Relaxed structures: amorphous Lu0.9La0.1O1.5 on GaN

The learned potential PET-MAD made the insulator by melting and quenching. DFT then relaxed each cell, the stacks only partly.

A periodic stack with two interfaces, and hydrogen caps where the channel is cut (Ga120H18La4Lu36N120O69), relaxed in r2SCAN:
367
Lattice="9.5674 5.5237 0 -9.5674 5.5237 0 0 0 45.257" pbc="T T T"
Ga 3.231 5.533 0.009
Ga -1.57 8.308 -0.004
Ga 1.645 8.296 0.011
Ga 1.667 2.824 0.102
Ga -0.003 0.015 0.437
N -3.142 1.862 0.63
N -4.797 4.633 0.626
N -1.567 4.587 0.577
N 7.948 4.632 0.648
N -3.149 7.372 0.647
N 3.248 7.384 0.633
N 0.077 1.864 0.727
N -7.954 4.616 0.67
N 4.807 4.613 0.653
N 1.605 4.673 0.659
N -6.327 7.388 0.664
N 0.029 7.412 0.658
Ga -3.186 1.843 2.566
Ga -7.946 4.591 2.635
Ga -4.784 4.606 2.57
Ga -1.591 4.603 2.55
Ga 1.595 4.624 2.592
Ga 4.784 4.602 2.58
Ga 7.939 4.592 2.625
Ga -6.363 7.366 2.592
Ga -3.189 7.363 2.578
Ga 0.003 7.368 2.585
Ga 3.203 7.363 2.579
Ga 0.005 1.87 2.663
N 0 0 3.237
N -4.784 2.762 3.237
N -1.595 2.762 3.237
N 1.595 2.762 3.237
N 4.784 2.762 3.237
N -6.378 5.524 3.237
N -3.189 5.524 3.237
N 0 5.524 3.237
N 3.189 5.524 3.237
N 6.378 5.524 3.237
N -1.595 8.286 3.237
N 1.595 8.286 3.237
Ga 0 0 5.194
Ga -4.784 2.762 5.194
Ga -1.595 2.762 5.194
Ga 1.595 2.762 5.194
Ga 4.784 2.762 5.194
Ga -6.378 5.524 5.194
Ga -3.189 5.524 5.194
Ga 0 5.524 5.194
Ga 3.189 5.524 5.194
Ga 6.378 5.524 5.194
Ga -1.595 8.286 5.194
Ga 1.595 8.286 5.194
N -3.189 1.841 5.835
N 0 1.841 5.835
N 3.189 1.841 5.835
N -7.973 4.603 5.835
N -4.784 4.603 5.835
N -1.595 4.603 5.835
N 1.595 4.603 5.835
N 4.784 4.603 5.835
N 7.973 4.603 5.835
N -3.189 7.365 5.835
N 0 7.365 5.835
N 3.189 7.365 5.835
Ga -3.189 1.841 7.792
Ga 0 1.841 7.792
Ga 3.189 1.841 7.792
Ga -7.973 4.603 7.792
Ga -4.784 4.603 7.792
Ga -1.595 4.603 7.792
Ga 1.595 4.603 7.792
Ga 4.784 4.603 7.792
Ga 7.973 4.603 7.792
Ga -3.189 7.365 7.792
Ga 0 7.365 7.792
Ga 3.189 7.365 7.792
N 0 0 8.432
N -4.784 2.762 8.432
N -1.595 2.762 8.432
N 1.595 2.762 8.432
N 4.784 2.762 8.432
N -6.378 5.524 8.432
N -3.189 5.524 8.432
N 0 5.524 8.432
N 3.189 5.524 8.432
N 6.378 5.524 8.432
N -1.595 8.286 8.432
N 1.595 8.286 8.432
Ga 0 0 10.389
Ga -4.784 2.762 10.389
Ga -1.595 2.762 10.389
Ga 1.595 2.762 10.389
Ga 4.784 2.762 10.389
Ga -6.378 5.524 10.389
Ga -3.189 5.524 10.389
Ga 0 5.524 10.389
Ga 3.189 5.524 10.389
Ga 6.378 5.524 10.389
Ga -1.595 8.286 10.389
Ga 1.595 8.286 10.389
N -3.189 1.841 11.029
N 0 1.841 11.029
N 3.189 1.841 11.029
N -7.973 4.603 11.029
N -4.784 4.603 11.029
N -1.595 4.603 11.029
N 1.595 4.603 11.029
N 4.784 4.603 11.029
N 7.973 4.603 11.029
N -3.189 7.365 11.029
N 0 7.365 11.029
N 3.189 7.365 11.029
H -3.189 1.841 12.049
H 0 1.841 12.049
H 3.189 1.841 12.049
H -7.973 4.603 12.049
H -1.595 4.603 12.049
H 4.784 4.603 12.049
H -3.189 7.365 12.049
H 0 7.365 12.049
H 3.189 7.365 12.049
H -3.189 1.841 16.009
H 0 1.841 16.009
H 3.189 1.841 16.009
H -7.973 4.603 16.009
H -1.595 4.603 16.009
H 4.784 4.603 16.009
H -3.189 7.365 16.009
H 0 7.365 16.009
H 3.189 7.365 16.009
N -3.189 1.841 17.029
N 0 1.841 17.029
N 3.189 1.841 17.029
N -7.973 4.603 17.029
N -4.784 4.603 17.029
N -1.595 4.603 17.029
N 1.595 4.603 17.029
N 4.784 4.603 17.029
N 7.973 4.603 17.029
N -3.189 7.365 17.029
N 0 7.365 17.029
N 3.189 7.365 17.029
Ga 0 0 17.669
Ga -4.784 2.762 17.669
Ga -1.595 2.762 17.669
Ga 1.595 2.762 17.669
Ga 4.784 2.762 17.669
Ga -6.378 5.524 17.669
Ga -3.189 5.524 17.669
Ga 0 5.524 17.669
Ga 3.189 5.524 17.669
Ga 6.378 5.524 17.669
Ga -1.595 8.286 17.669
Ga 1.595 8.286 17.669
N 0 0 19.626
N -4.784 2.762 19.626
N -1.595 2.762 19.626
N 1.595 2.762 19.626
N 4.784 2.762 19.626
N -6.378 5.524 19.626
N -3.189 5.524 19.626
N 0 5.524 19.626
N 3.189 5.524 19.626
N 6.378 5.524 19.626
N -1.595 8.286 19.626
N 1.595 8.286 19.626
Ga -3.189 1.841 20.266
Ga 0 1.841 20.266
Ga 3.189 1.841 20.266
Ga -7.973 4.603 20.266
Ga -4.784 4.603 20.266
Ga -1.595 4.603 20.266
Ga 1.595 4.603 20.266
Ga 4.784 4.603 20.266
Ga 7.973 4.603 20.266
Ga -3.189 7.365 20.266
Ga 0 7.365 20.266
Ga 3.189 7.365 20.266
N -3.189 1.841 22.223
N 0 1.841 22.223
N 3.189 1.841 22.223
N -7.973 4.603 22.223
N -4.784 4.603 22.223
N -1.595 4.603 22.223
N 1.595 4.603 22.223
N 4.784 4.603 22.223
N 7.973 4.603 22.223
N -3.189 7.365 22.223
N 0 7.365 22.223
N 3.189 7.365 22.223
Ga 0 0 22.863
Ga -4.784 2.762 22.863
Ga -1.595 2.762 22.863
Ga 1.595 2.762 22.863
Ga 4.784 2.762 22.863
Ga -6.378 5.524 22.863
Ga -3.189 5.524 22.863
Ga 0 5.524 22.863
Ga 3.189 5.524 22.863
Ga 6.378 5.524 22.863
Ga -1.595 8.286 22.863
Ga 1.595 8.286 22.863
N 0 0 24.82
N -4.784 2.762 24.82
N -1.595 2.762 24.82
N 1.595 2.762 24.82
N 4.784 2.762 24.82
N -6.378 5.524 24.82
N -3.189 5.524 24.82
N 0 5.524 24.82
N 3.189 5.524 24.82
N 6.378 5.524 24.82
N -1.595 8.286 24.82
N 1.595 8.286 24.82
Ga 1.567 4.582 25.443
Ga 4.805 4.595 25.399
Ga 3.188 7.389 25.425
Ga -1.597 10.121 25.446
Ga -3.19 1.848 25.471
Ga -0.014 1.843 25.494
Ga 3.17 1.838 25.455
Ga -4.778 4.607 25.484
Ga -1.6 4.603 25.535
Ga -3.184 7.351 25.467
Ga 0 7.361 25.457
Ga 1.59 10.127 25.456
N 4.785 4.583 27.346
N 3.112 1.836 27.385
N -4.794 4.589 27.428
N 1.578 4.554 27.444
N -3.211 7.331 27.409
N 0.001 7.337 27.373
N 3.163 7.349 27.393
N 6.334 7.366 27.399
N -1.635 10.097 27.361
N 1.569 10.108 27.384
N -0.061 1.838 27.451
N -1.597 4.608 27.535
Ga 3.19 5.493 27.674
Ga -4.828 8.248 27.932
Ga -6.418 5.506 28.017
Ga 6.377 5.527 28.014
Ga -1.59 8.255 28.01
Ga 1.56 8.281 28.048
Ga -0.046 11.004 28.01
Ga 1.528 2.712 28.133
Ga 0.032 5.551 28.137
Ga 4.75 8.269 28.078
Ga -1.678 2.737 28.165
Ga -3.233 5.523 28.167
O 4.599 2.8 29.736
O 6.223 5.49 29.817
O -6.357 5.62 29.821
O -1.492 8.165 29.824
O -0.175 10.899 29.815
O 1.589 8.246 29.853
O 4.593 8.244 29.899
O -1.873 2.54 29.993
O 1.373 2.582 30.035
O -3.313 5.511 30.048
O 0.378 5.639 29.953
Lu 3.173 1.903 30.93
Lu -0.292 1.61 30.997
La -3.263 9.115 31.044
Lu -4.969 4.521 31.059
Lu 0.145 9.196 31.103
Lu 2.056 6.656 31.236
Lu 5.825 7.08 31.264
La -1.374 5.731 31.364
O 3.943 6.041 31.889
O -1.333 7.974 32.302
O -3.888 3.347 32.449
O 0.157 10.942 32.442
O 4.246 3.016 32.465
O -6.131 5.857 32.507
O 1.729 8.395 32.571
O 6.507 5.458 32.74
O 0.871 5.653 32.764
O -1.078 2.554 32.877
Lu 4.604 4.857 33.566
Lu -7.693 4.931 33.726
O -3.095 6.001 33.778
La 0.724 3.591 34.129
Lu 8.223 6.093 34.053
Lu -5.13 7.074 34.119
Lu -2.918 3.791 34.295
Lu -1.913 7.768 34.256
Lu 1.695 6.985 34.415
O -3.848 8.714 34.814
O 0.623 1.042 34.867
O 2.839 2.992 35.141
O 3.769 6.088 35.092
O -1.402 9.747 35.241
O -6.315 5.805 35.31
O 1.889 8.937 35.32
O -0.278 7.239 35.423
O -2.533 1.629 35.493
O -1.097 4.088 35.589
O 1.37 5.217 35.605
O -4.441 3.53 35.662
Lu 5.102 7.09 36.486
Lu 1.878 1.411 36.564
Lu 0.158 9.138 36.568
Lu 6.511 3.863 36.704
Lu -6.103 4.245 36.727
Lu 3.053 4.522 36.754
Lu -0.134 5.676 37.064
Lu -1.533 2.747 37.242
O 5.075 5.101 37.525
O -8.064 4.97 37.614
O 3.172 2.595 37.936
O -3.047 7.702 37.925
O 3.537 7.926 37.948
O 0.27 1.977 37.957
O 0.105 7.61 38.1
O -1.526 10.13 38.142
O 1.598 5.062 38.237
O -3.229 1.984 38.297
O -4.958 5.142 38.288
O -1.455 4.547 38.414
Lu -4.799 7.084 39.008
Lu 0.186 0.113 39.306
Lu -4.533 3.369 39.372
Lu 1.862 7.794 39.406
Lu -1.553 8.286 39.434
Lu 1.664 3.238 39.478
Lu 6.358 5.634 39.455
O 1.66 1.179 40.358
O 0.3 9.137 40.382
Lu -1.506 4.713 40.486
O 6.258 3.614 40.568
O 8.06 6.313 40.617
O 3.41 8.927 40.752
O 3.045 3.889 40.94
O -4.41 6.339 40.918
O -1.414 6.788 40.945
O -3.215 3.65 41.043
O 0.17 3.628 41.004
O 5.051 6.444 40.954
O 1.69 6.608 41.132
Lu 4.777 4.46 42.058
Lu -2.772 1.786 42.188
Lu -5.027 4.823 42.248
Lu 1.514 4.653 42.322
Lu -3.097 7.376 42.296
Lu 3.395 7.385 42.28
Lu 0.145 7.744 42.268
La 0.9 1.175 42.421
O -4.6 2.869 43.381
O 3.271 5.514 43.4
O -6.656 5.618 43.397
O -3.367 5.601 43.421
O 6.208 5.607 43.368
O 0.065 5.823 43.397
O 1.81 8.34 43.45
O -4.594 8.379 43.423
O -1.505 8.386 43.432
O -1.179 2.168 43.498
O 1.658 2.924 43.553
Ga -1.512 2.723 45.21
Ga -4.721 2.796 45.242
Ga -3.179 5.528 45.234
Ga -6.386 5.577 45.208
Ga 0.003 5.585 45.209
Ga 6.359 5.554 45.17
Ga -4.743 8.302 45.235

A periodic stack with two interfaces, and hydrogen caps where the channel is cut (Ga120H18La4Lu36N120O69), relaxed in r2SCAN:
367
Lattice="9.5674 5.5237 0 -9.5674 5.5237 0 0 0 45.3693" pbc="T T T"
Ga 0.049 5.481 0.02
Ga -1.591 8.157 0.001
Ga 3.313 5.42 0.052
Ga 1.585 8.22 0.059
Ga 1.604 2.727 0.321
N 0.001 1.777 0.604
N -4.775 4.566 0.618
N -1.564 4.567 0.637
N 6.361 7.33 0.612
N -6.344 7.353 0.631
N 1.643 10.089 0.65
N 4.883 4.538 0.7
N 1.654 4.566 0.681
N -3.202 7.288 0.65
N 0.018 7.299 0.7
N 3.181 7.275 0.661
N -1.539 10.029 0.652
Ga -0.021 1.823 2.609
Ga -4.778 4.598 2.575
Ga -1.595 4.603 2.584
Ga 1.601 4.62 2.636
Ga 4.803 4.594 2.611
Ga -6.352 7.357 2.617
Ga -3.189 7.357 2.584
Ga -0.002 7.362 2.612
Ga 3.188 7.358 2.599
Ga 6.368 7.358 2.568
Ga -1.59 10.109 2.581
Ga 1.599 10.123 2.591
N 0 0 3.237
N -4.784 2.762 3.237
N -1.595 2.762 3.237
N 1.595 2.762 3.237
N 4.784 2.762 3.237
N -6.378 5.524 3.237
N -3.189 5.524 3.237
N 0 5.524 3.237
N 3.189 5.524 3.237
N 6.378 5.524 3.237
N -1.595 8.286 3.237
N 1.595 8.286 3.237
Ga 0 0 5.194
Ga -4.784 2.762 5.194
Ga -1.595 2.762 5.194
Ga 1.595 2.762 5.194
Ga 4.784 2.762 5.194
Ga -6.378 5.524 5.194
Ga -3.189 5.524 5.194
Ga 0 5.524 5.194
Ga 3.189 5.524 5.194
Ga 6.378 5.524 5.194
Ga -1.595 8.286 5.194
Ga 1.595 8.286 5.194
N -3.189 1.841 5.835
N 0 1.841 5.835
N 3.189 1.841 5.835
N -7.973 4.603 5.835
N -4.784 4.603 5.835
N -1.595 4.603 5.835
N 1.595 4.603 5.835
N 4.784 4.603 5.835
N 7.973 4.603 5.835
N -3.189 7.365 5.835
N 0 7.365 5.835
N 3.189 7.365 5.835
Ga -3.189 1.841 7.792
Ga 0 1.841 7.792
Ga 3.189 1.841 7.792
Ga -7.973 4.603 7.792
Ga -4.784 4.603 7.792
Ga -1.595 4.603 7.792
Ga 1.595 4.603 7.792
Ga 4.784 4.603 7.792
Ga 7.973 4.603 7.792
Ga -3.189 7.365 7.792
Ga 0 7.365 7.792
Ga 3.189 7.365 7.792
N 0 0 8.432
N -4.784 2.762 8.432
N -1.595 2.762 8.432
N 1.595 2.762 8.432
N 4.784 2.762 8.432
N -6.378 5.524 8.432
N -3.189 5.524 8.432
N 0 5.524 8.432
N 3.189 5.524 8.432
N 6.378 5.524 8.432
N -1.595 8.286 8.432
N 1.595 8.286 8.432
Ga 0 0 10.389
Ga -4.784 2.762 10.389
Ga -1.595 2.762 10.389
Ga 1.595 2.762 10.389
Ga 4.784 2.762 10.389
Ga -6.378 5.524 10.389
Ga -3.189 5.524 10.389
Ga 0 5.524 10.389
Ga 3.189 5.524 10.389
Ga 6.378 5.524 10.389
Ga -1.595 8.286 10.389
Ga 1.595 8.286 10.389
N -3.189 1.841 11.029
N 0 1.841 11.029
N 3.189 1.841 11.029
N -7.973 4.603 11.029
N -4.784 4.603 11.029
N -1.595 4.603 11.029
N 1.595 4.603 11.029
N 4.784 4.603 11.029
N 7.973 4.603 11.029
N -3.189 7.365 11.029
N 0 7.365 11.029
N 3.189 7.365 11.029
H -3.189 1.841 12.049
H 0 1.841 12.049
H 3.189 1.841 12.049
H -7.973 4.603 12.049
H -1.595 4.603 12.049
H 4.784 4.603 12.049
H -3.189 7.365 12.049
H 0 7.365 12.049
H 3.189 7.365 12.049
H -3.189 1.841 16.009
H 0 1.841 16.009
H 3.189 1.841 16.009
H -7.973 4.603 16.009
H -1.595 4.603 16.009
H 4.784 4.603 16.009
H -3.189 7.365 16.009
H 0 7.365 16.009
H 3.189 7.365 16.009
N -3.189 1.841 17.029
N 0 1.841 17.029
N 3.189 1.841 17.029
N -7.973 4.603 17.029
N -4.784 4.603 17.029
N -1.595 4.603 17.029
N 1.595 4.603 17.029
N 4.784 4.603 17.029
N 7.973 4.603 17.029
N -3.189 7.365 17.029
N 0 7.365 17.029
N 3.189 7.365 17.029
Ga 0 0 17.669
Ga -4.784 2.762 17.669
Ga -1.595 2.762 17.669
Ga 1.595 2.762 17.669
Ga 4.784 2.762 17.669
Ga -6.378 5.524 17.669
Ga -3.189 5.524 17.669
Ga 0 5.524 17.669
Ga 3.189 5.524 17.669
Ga 6.378 5.524 17.669
Ga -1.595 8.286 17.669
Ga 1.595 8.286 17.669
N 0 0 19.626
N -4.784 2.762 19.626
N -1.595 2.762 19.626
N 1.595 2.762 19.626
N 4.784 2.762 19.626
N -6.378 5.524 19.626
N -3.189 5.524 19.626
N 0 5.524 19.626
N 3.189 5.524 19.626
N 6.378 5.524 19.626
N -1.595 8.286 19.626
N 1.595 8.286 19.626
Ga -3.189 1.841 20.266
Ga 0 1.841 20.266
Ga 3.189 1.841 20.266
Ga -7.973 4.603 20.266
Ga -4.784 4.603 20.266
Ga -1.595 4.603 20.266
Ga 1.595 4.603 20.266
Ga 4.784 4.603 20.266
Ga 7.973 4.603 20.266
Ga -3.189 7.365 20.266
Ga 0 7.365 20.266
Ga 3.189 7.365 20.266
N -3.189 1.841 22.223
N 0 1.841 22.223
N 3.189 1.841 22.223
N -7.973 4.603 22.223
N -4.784 4.603 22.223
N -1.595 4.603 22.223
N 1.595 4.603 22.223
N 4.784 4.603 22.223
N 7.973 4.603 22.223
N -3.189 7.365 22.223
N 0 7.365 22.223
N 3.189 7.365 22.223
Ga 0 0 22.863
Ga -4.784 2.762 22.863
Ga -1.595 2.762 22.863
Ga 1.595 2.762 22.863
Ga 4.784 2.762 22.863
Ga -6.378 5.524 22.863
Ga -3.189 5.524 22.863
Ga 0 5.524 22.863
Ga 3.189 5.524 22.863
Ga 6.378 5.524 22.863
Ga -1.595 8.286 22.863
Ga 1.595 8.286 22.863
N 0 0 24.82
N -4.784 2.762 24.82
N -1.595 2.762 24.82
N 1.595 2.762 24.82
N 4.784 2.762 24.82
N -6.378 5.524 24.82
N -3.189 5.524 24.82
N 0 5.524 24.82
N 3.189 5.524 24.82
N 6.378 5.524 24.82
N -1.595 8.286 24.82
N 1.595 8.286 24.82
Ga 0.002 1.844 25.469
Ga 3.181 1.847 25.47
Ga -3.197 1.851 25.459
Ga -7.971 4.614 25.486
Ga -4.794 4.602 25.474
Ga -1.596 4.606 25.45
Ga 1.588 4.604 25.46
Ga 4.781 4.619 25.465
Ga 7.976 4.617 25.46
Ga -3.194 7.373 25.462
Ga -0.001 7.372 25.452
Ga 3.189 7.374 25.461
N -3.22 1.904 27.384
N -0.004 1.88 27.419
N 3.156 1.915 27.422
N -4.819 4.639 27.411
N -1.624 4.64 27.385
N 1.542 4.639 27.396
N -7.968 4.671 27.439
N 4.758 4.695 27.414
N 7.974 4.675 27.403
N -3.227 7.431 27.43
N -0.036 7.422 27.385
N 3.153 7.415 27.392
Ga -1.614 2.791 27.997
Ga 4.733 2.861 28.003
Ga -3.221 5.558 27.987
Ga -0.052 5.578 28.019
Ga 3.111 5.596 28.025
Ga 6.383 5.614 28.032
Ga 1.574 8.328 28.028
Ga -1.612 8.366 27.997
Ga 0.001 0.052 28.085
Ga 1.558 2.825 28.076
Ga -6.362 5.601 28.096
Ga 4.73 8.307 28.105
O -1.603 2.773 29.838
O 2.946 5.549 29.847
O -3.246 5.571 29.837
O -0.087 5.712 29.84
O 1.418 8.416 29.841
O 4.654 3.035 29.88
O 6.436 5.618 29.867
O -6.374 5.847 29.932
O 4.753 8.296 29.916
O -1.685 8.479 29.87
O 0.014 0.125 29.957
O 1.472 2.915 29.976
Lu -3.22 3.694 30.755
Lu 4.692 4.981 30.871
Lu -3.314 7.393 30.888
Lu -7.742 4.598 30.998
Lu -0.121 7.493 30.993
Lu 1.346 4.813 31.111
Lu -0.142 2.044 31.192
Lu 7.951 4.818 31.2
Lu 3.126 2.073 31.252
O 6.217 3.981 32.083
O 1.578 0.999 32.245
O 3.097 4.139 32.248
O -1.808 7.027 32.333
O 0.086 9.33 32.311
O -4.766 7.075 32.437
O -0.318 3.745 32.526
O 0.916 6.321 32.611
O -1.271 0.891 32.696
O 2.807 9.327 32.717
O -3.173 3.837 32.864
La -5.08 5.072 33.605
Lu -1.151 5.52 33.658
Lu 1.482 8.07 33.738
Lu -1.994 2.455 34.03
Lu -8.951 5.788 34.054
La -3.201 8.424 34.085
Lu 2.809 4.914 34.261
O -3.154 6.259 34.544
O 3.002 6.956 34.777
O 4.603 4.138 34.99
O -7.178 6.39 35.247
O 0.854 9.542 35.236
O -0.2 6.753 35.293
O -0.386 1.62 35.438
O 6.265 7.218 35.506
O -1.772 4.191 35.615
O 1.367 4.196 35.589
O -4.968 4.302 35.792
Lu 4.301 7.671 36.321
Lu 1.422 2.305 36.529
Lu -3.394 5.74 36.546
Lu -0.186 5.092 36.774
Lu 0.576 8.141 36.761
Lu -6.697 5.011 36.873
O -3.221 7.961 36.911
Lu -1.92 2.27 37.041
Lu 5.001 4.056 37.053
O 2.532 8.559 37.384
O 3.21 3.18 37.698
O 4.265 5.993 37.706
O -0.102 3.254 37.972
O -5.06 5.776 38.096
O 1.102 6.242 38.063
O -3.64 2.917 38.303
O -2.077 5.788 38.282
O 7.648 6.143 38.337
O -7.944 6.216 38.265
O -0.566 8.797 38.458
Lu 2.716 5.061 38.977
Lu -2.622 7.995 39.104
O 5.64 4.175 39.263
Lu 9.283 5.389 39.339
Lu 5.721 6.455 39.321
Lu -6.266 7.284 39.267
Lu -3.656 4.73 39.471
Lu 0.433 7.376 39.761
Lu 0.035 3.462 40.105
O 2.215 3.339 40.2
O -4.321 7.098 40.438
O 3.744 5.969 40.59
O -0.044 1.496 40.734
O 0.587 5.502 40.822
O -2.036 4.224 40.933
O -1.345 7.432 40.892
O 8.072 4.671 41.05
O 1.341 8.783 41.023
O -4.962 4.439 41.245
O 6.314 6.919 41.32
La 5.378 4.499 41.959
Lu -1.312 0.919 42.327
Lu -1.281 5.789 42.283
Lu -3.441 3.21 42.362
Lu -6.699 3.925 42.43
La 2.187 6.178 42.406
Lu -4.652 6.418 42.433
Lu -0.412 8.967 42.41
O -1.7 2.695 43.527
O -3.152 5.296 43.457
O -6.361 5.685 43.506
O -4.619 8.202 43.487
O 4.358 8.308 43.53
O 0.069 10.781 43.507
O 3.623 5.119 43.638
O 0.298 5.311 43.595
O 6.716 5.316 43.571
O -1.532 7.666 43.603
O 1.483 8.213 43.592
Ga -1.607 2.737 45.344
Ga -4.726 8.278 45.314
Ga 0.036 10.938 45.331
Ga -6.365 5.511 45.363
Ga -3.16 5.465 45.351
Ga 6.452 5.457 45.359
Ga 4.723 8.227 45.356
